Relaxed point defects in Ag2CdSnTeSe3 (Cm)

Each is one defect in a periodic cell, named by the atoms that it adds and removes. Nearby atoms may have rearranged, and its site needn't be the most stable one. Unless it was free, the lattice is the bulk crystal's, which may come from another functional.

Cd in place of one Ag atom (Ag23Cd13Se36Sn12Te12, charge +1), relaxed in r2SCAN+rVV10:
96
Lattice="-13.0995 0 -6.2093 -0.1691 8.5216 -12.4887 -0.1691 -8.5216 -12.4887" pbc="T T T"
Cd -11.346 -0.072 -28.19
Se -9.166 0.004 -26.672
Te -4.927 -0.004 -26.5
Ag -9.088 -1.977 -24.955
Ag -9.082 1.973 -24.949
Se -6.941 -2.219 -23.483
Se -11.266 -2.043 -23.479
Se -11.263 2.047 -23.481
Se -6.927 2.205 -23.485
Cd -11.187 -4.256 -22
Cd -6.931 -0.009 -21.978
Cd -11.257 4.254 -21.969
Sn -2.662 -0.054 -21.926
Sn -11.347 0.004 -21.921
Se -9.062 -4.264 -20.414
Se -4.733 0.008 -20.445
Se -9.077 4.253 -20.431
Te -4.81 -4.259 -20.253
Te -0.472 0.005 -20.258
Te -4.822 4.254 -20.266
Te -9.156 0.005 -20.246
Ag -9.021 -6.26 -18.718
Ag -8.994 -2.277 -18.709
Ag -0.321 -2.293 -18.725
Ag -4.666 -1.97 -18.716
Ag -4.674 1.975 -18.716
Ag -9.007 2.285 -18.705
Ag -0.329 2.285 -18.71
Ag -9.002 6.212 -18.699
Se -2.503 -2.22 -17.251
Se -2.516 2.215 -17.259
Se -6.869 -6.47 -17.245
Se -11.198 -6.333 -17.211
Se -11.175 -2.207 -17.237
Se -6.842 -2.05 -17.244
Se -6.852 2.046 -17.247
Se -11.183 2.202 -17.235
Se -11.189 6.283 -17.238
Se -6.848 6.464 -17.244
Cd -6.851 -4.258 -15.741
Sn -2.639 -4.276 -15.727
Sn -11.286 -4.227 -15.666
Cd -11.176 0.007 -15.715
Sn -6.929 0.001 -15.692
Cd -2.511 0.007 -15.748
Sn -11.267 4.238 -15.673
Cd -6.847 4.25 -15.735
Sn -2.597 4.258 -15.7
Sn -6.94 8.515 -15.702
Se -4.667 -4.249 -14.185
Se -8.993 -0.008 -14.182
Se -0.321 0.007 -14.215
Se -4.662 4.253 -14.198
Te -0.381 -4.165 -14.085
Te -9.085 -4.271 -14.012
Te -4.734 0.008 -14.024
Te -0.391 4.249 -14.044
Te -9.074 4.263 -14.003
Cd -0.279 -6.502 -12.529
Ag -4.605 -6.235 -12.49
Ag -4.596 -2.267 -12.47
Ag -8.932 -1.983 -12.463
Ag -8.913 1.974 -12.472
Ag -0.242 1.973 -12.478
Ag -4.589 2.283 -12.472
Ag -4.604 6.225 -12.483
Ag -0.266 6.488 -12.458
Ag -0.241 -1.919 -12.449
Se -2.452 -6.47 -10.987
Se -6.776 -2.212 -11.004
Se -11.109 -2.04 -10.975
Se -2.435 -2.038 -11.014
Se -2.429 2.046 -11.018
Se -11.102 2.053 -10.996
Se -6.765 2.207 -10.997
Se -2.446 6.451 -11.015
Sn -6.847 -4.26 -9.452
Cd -2.421 -4.209 -9.478
Cd -6.74 -0.002 -9.496
Sn -2.509 0.01 -9.453
Cd -2.418 4.235 -9.491
Sn -11.141 0.014 -9.441
Sn -6.828 4.253 -9.443
Se -0.234 4.259 -7.959
Se -0.242 -4.264 -7.946
Se -4.57 -0.006 -7.942
Te -8.971 -0.022 -7.752
Te -0.31 -0.002 -7.79
Ag -0.162 -2.274 -6.231
Ag -4.503 -1.987 -6.227
Ag -4.511 1.973 -6.221
Ag -0.161 2.278 -6.244
Se -2.343 -2.209 -4.762
Se -2.336 2.193 -4.768
Cd -2.386 -0.01 -3.258
Se -0.151 -0.044 -1.71

Ag in place of one Cd atom (Ag25Cd11Se36Sn12Te12, charge -1), relaxed in r2SCAN+rVV10:
96
Lattice="-13.0995 0 -6.2093 -0.1691 8.5216 -12.4887 -0.1691 -8.5216 -12.4887" pbc="T T T"
Ag -11.391 -0.033 -28.24
Sn -7.144 -0.002 -28.123
Se -9.226 -0.009 -26.703
Te -4.887 0.005 -26.511
Ag -9.088 -1.936 -24.962
Ag -9.09 1.941 -24.99
Se -6.948 -2.217 -23.482
Se -11.273 -2.054 -23.479
Se -11.259 2.055 -23.478
Se -6.951 2.215 -23.491
Cd -11.269 -4.258 -21.967
Cd -6.924 0.003 -21.983
Cd -11.263 4.258 -21.961
Sn -7.024 -4.257 -21.93
Sn -11.355 -0.001 -21.935
Sn -2.645 0.003 -21.896
Sn -7.021 4.252 -21.935
Se -9.086 -4.276 -20.422
Se -4.761 0.002 -20.434
Se -9.079 4.275 -20.422
Te -4.824 -4.268 -20.259
Te -9.155 0.002 -20.257
Te -0.432 0.013 -20.298
Te -4.819 4.27 -20.266
Ag -0.333 -2.25 -18.759
Ag -9.043 -6.238 -18.673
Ag -9.012 -2.288 -18.707
Ag -4.675 -1.978 -18.715
Ag -4.673 1.982 -18.715
Ag -9.014 2.288 -18.705
Ag -0.325 2.266 -18.734
Ag -9.029 6.238 -18.67
Se -2.509 -2.217 -17.262
Se -2.509 2.215 -17.259
Se -6.865 -6.49 -17.226
Se -11.193 -6.341 -17.207
Se -11.194 -2.198 -17.229
Se -6.854 -2.056 -17.235
Se -6.856 2.056 -17.235
Se -11.193 2.191 -17.226
Se -11.207 6.316 -17.235
Se -6.858 6.483 -17.224
Cd -2.503 -0.002 -15.759
Sn -11.275 -4.297 -15.721
Cd -6.854 -4.276 -15.725
Sn -2.599 -4.255 -15.699
Cd -11.185 -0.004 -15.722
Sn -6.942 -0.001 -15.693
Sn -11.276 4.291 -15.721
Cd -6.861 4.27 -15.719
Sn -2.601 4.254 -15.699
Se -4.665 -4.268 -14.187
Se -9.001 0.003 -14.176
Se -0.324 -0.003 -14.208
Se -4.668 4.263 -14.185
Te -9.086 -4.261 -14.013
Te -0.403 -4.273 -14.035
Te -4.735 0.002 -14.026
Te -9.093 4.279 -14.012
Te -0.401 4.271 -14.035
Ag -0.232 -6.537 -12.457
Ag -4.589 -6.245 -12.458
Ag -4.597 -2.284 -12.467
Ag -8.939 -1.987 -12.465
Ag -0.256 -1.987 -12.484
Ag -8.94 1.997 -12.468
Ag -0.256 1.98 -12.482
Ag -4.602 2.281 -12.465
Ag -4.595 6.247 -12.465
Ag -0.269 6.532 -12.461
Se -2.434 -6.484 -10.998
Se -6.781 -2.212 -10.992
Se -2.436 -2.056 -11.001
Se -11.112 -2.044 -10.975
Se -11.114 2.041 -10.977
Se -2.439 2.05 -11.002
Se -6.783 2.209 -10.989
Se -2.447 6.479 -10.987
Cd -2.409 -4.277 -9.491
Cd -6.775 -0.003 -9.477
Sn -2.517 -0.003 -9.453
Cd -2.415 4.266 -9.487
Sn -11.192 -0.001 -9.409
Se -0.225 -4.262 -7.962
Se -0.228 4.26 -7.964
Se -4.582 -0.001 -7.943
Te -8.985 0.003 -7.753
Te -0.318 0.004 -7.787
Ag -0.165 -2.287 -6.242
Ag -4.514 -1.977 -6.212
Ag -4.517 1.972 -6.209
Ag -0.169 2.289 -6.24
Se -2.345 -2.212 -4.758
Se -2.347 2.21 -4.757
Cd -2.332 -0.001 -3.242
Se -0.16 0 -1.696
